Relaxed point defects in AlC3Si3N (P3m1)

Each is one defect in a periodic cell, named by the atoms that it adds and removes. Nearby atoms may have rearranged, and its site needn't be the most stable one. Unless it was free, the lattice is the bulk crystal's, which may come from another functional.

Al in place of one Si atom (Al24C69N23Si68, charge -1), relaxed in r2SCAN:
184
Lattice="1.5413 8.0088 10.0741 10.7891 8.0088 0 -9.2478 10.6785 0" pbc="T T T"
C 1.542 2.67 1.92
C -0.001 5.341 1.914
C 3.083 5.341 1.913
C -4.622 8.008 1.914
C -1.542 8.01 1.917
C 1.542 8.01 1.913
C 4.624 8.01 1.918
C 7.705 8.01 1.915
C -6.165 10.678 1.92
C -3.081 10.678 1.914
C -0.004 10.676 1.932
C 3.09 10.676 1.933
C 6.166 10.679 1.919
C 9.249 10.678 1.92
C -4.624 13.348 1.918
C -1.542 13.348 1.915
C 4.625 13.349 1.916
C 7.707 13.348 1.918
C 1.542 13.356 1.933
C -3.083 16.018 1.917
C 0 16.017 1.916
C 3.082 16.019 1.92
C 1.54 18.686 1.921
Si -1.54 4.449 2.516
Si 1.541 4.453 2.515
Si -3.081 7.119 2.514
Si 0.001 7.121 2.512
Si 3.082 7.121 2.513
Si 6.164 7.119 2.514
Si -4.62 9.788 2.515
Si -1.54 9.791 2.518
Si 1.542 9.79 2.516
Si 4.624 9.79 2.52
Si 7.707 9.789 2.516
Si 10.79 9.787 2.525
Si -6.165 12.457 2.525
Si -3.082 12.457 2.514
Si 0 12.459 2.517
Si 3.083 12.46 2.518
Si 6.165 12.459 2.515
Si -4.625 15.128 2.515
Si -1.541 15.127 2.513
Si 1.541 15.129 2.521
Si 4.625 15.129 2.515
Si -0.004 17.795 2.516
Si 3.083 17.798 2.525
C 1.541 4.459 4.424
C 0.002 7.124 4.434
C 3.083 7.125 4.434
C -4.615 9.783 4.425
C -1.539 9.788 4.439
C 1.544 9.792 4.44
C 4.627 9.79 4.441
C 7.706 9.789 4.437
C -6.167 12.457 4.44
C -3.084 12.457 4.436
C 0 12.46 4.441
C 3.084 12.462 4.442
C 6.166 12.459 4.437
C 9.25 12.459 4.436
C -4.627 15.128 4.435
C -1.546 15.125 4.435
C 1.54 15.132 4.442
C 4.624 15.128 4.437
C 7.711 15.126 4.435
C -3.088 17.797 4.435
C -0.011 17.793 4.425
C 3.082 17.799 4.441
C 1.542 20.466 4.441
Si 0.002 5.343 5.032
Si -1.539 8.011 5.032
Si 1.542 8.014 5.032
Si 4.623 8.012 5.034
Si -3.081 10.676 5.034
Si 0.001 10.681 5.033
Si 3.085 10.682 5.034
Si 6.167 10.679 5.035
Si 9.252 10.676 5.037
Si -4.629 13.345 5.036
Si -1.544 13.346 5.033
Si 7.71 13.347 5.032
Si 1.541 13.352 5.034
Si 4.625 13.351 5.034
Si -6.168 16.022 5.032
Si -3.087 16.016 5.031
Si -0.005 16.018 5.035
Si 3.082 16.023 5.039
Si 6.169 16.017 5.032
Si -1.545 18.686 5.034
Si 4.633 18.681 5.05
Si 3.082 21.368 5.05
Si 1.531 18.681 5.05
C 10.783 13.366 6.95
C -6.158 16.037 6.949
C -3.088 16.017 6.949
C 1.467 18.644 6.925
C 4.698 18.645 6.926
C 3.083 21.443 6.925
C 1.541 8.015 6.95
C -3.065 10.678 6.951
C 0.007 10.681 6.953
C 3.086 10.681 6.953
C 6.168 10.681 6.953
C -4.627 13.348 6.951
C -1.545 13.342 6.952
C 1.54 13.35 6.954
C 4.626 13.349 6.953
C 7.712 13.345 6.951
C -0.012 16.003 6.951
C 3.083 16.02 6.953
C 6.177 16.002 6.95
C 9.25 16.022 6.95
C -4.628 18.694 6.952
C -1.562 18.687 6.951
C 0.003 21.355 6.951
Si 0.001 8.902 7.549
Si 3.082 8.901 7.549
Si -1.538 11.565 7.547
Si 1.545 11.571 7.548
Si 4.628 11.571 7.548
Si 7.716 11.565 7.547
Si -3.09 14.234 7.545
Si -0.008 14.236 7.546
Si 3.083 14.246 7.546
Si 6.173 14.234 7.545
Si 9.249 14.244 7.546
Si -7.706 16.912 7.547
Si -4.625 16.915 7.547
Si -1.547 16.906 7.545
Si 1.527 16.914 7.54
Si 4.638 16.914 7.54
Si 7.708 16.909 7.545
Si -3.088 19.579 7.547
Si -0.001 19.562 7.539
Si 6.166 19.564 7.541
Si 1.554 22.255 7.54
Si 4.611 22.257 7.541
Al 3.083 19.577 7.553
N 3.082 8.902 9.332
N -1.538 11.569 9.331
N 1.543 11.571 9.331
N 4.625 11.57 9.33
N -3.083 14.239 9.329
N -0.003 14.238 9.329
N 3.083 14.239 9.329
N 6.169 14.238 9.329
N 9.249 14.242 9.33
N -4.624 16.912 9.33
N -1.545 16.908 9.329
N 1.536 16.907 9.329
N 4.629 16.908 9.329
N 7.708 16.91 9.329
N 10.791 16.91 9.332
N -3.086 19.579 9.33
N -0.003 19.576 9.328
N 6.169 19.577 9.33
N -1.541 22.248 9.33
N 1.542 22.252 9.328
N 4.623 22.254 9.33
N 3.083 24.922 9.331
N 3.083 19.579 9.43
Al 1.542 8.01 10.028
Al 0.001 10.681 10.027
Al 3.084 10.68 10.028
Al -1.544 13.349 10.023
Al 7.71 13.348 10.023
Al 1.54 13.353 10.022
Al 4.626 13.352 10.021
Al -3.084 16.017 10.021
Al 0.002 16.023 10.02
Al 3.083 16.028 10.013
Al 6.163 16.022 10.021
Al 9.246 16.02 10.023
Al -4.624 18.689 10.028
Al -1.537 18.69 10.019
Al 1.553 18.696 10.03
Al 4.612 18.696 10.03
Al 7.702 18.691 10.022
Al 3.083 21.345 10.031
Al -3.08 21.358 10.025
Al 0.008 21.353 10.014
Al 6.158 21.355 10.015
Al 1.544 24.022 10.021
Al 4.623 24.024 10.024
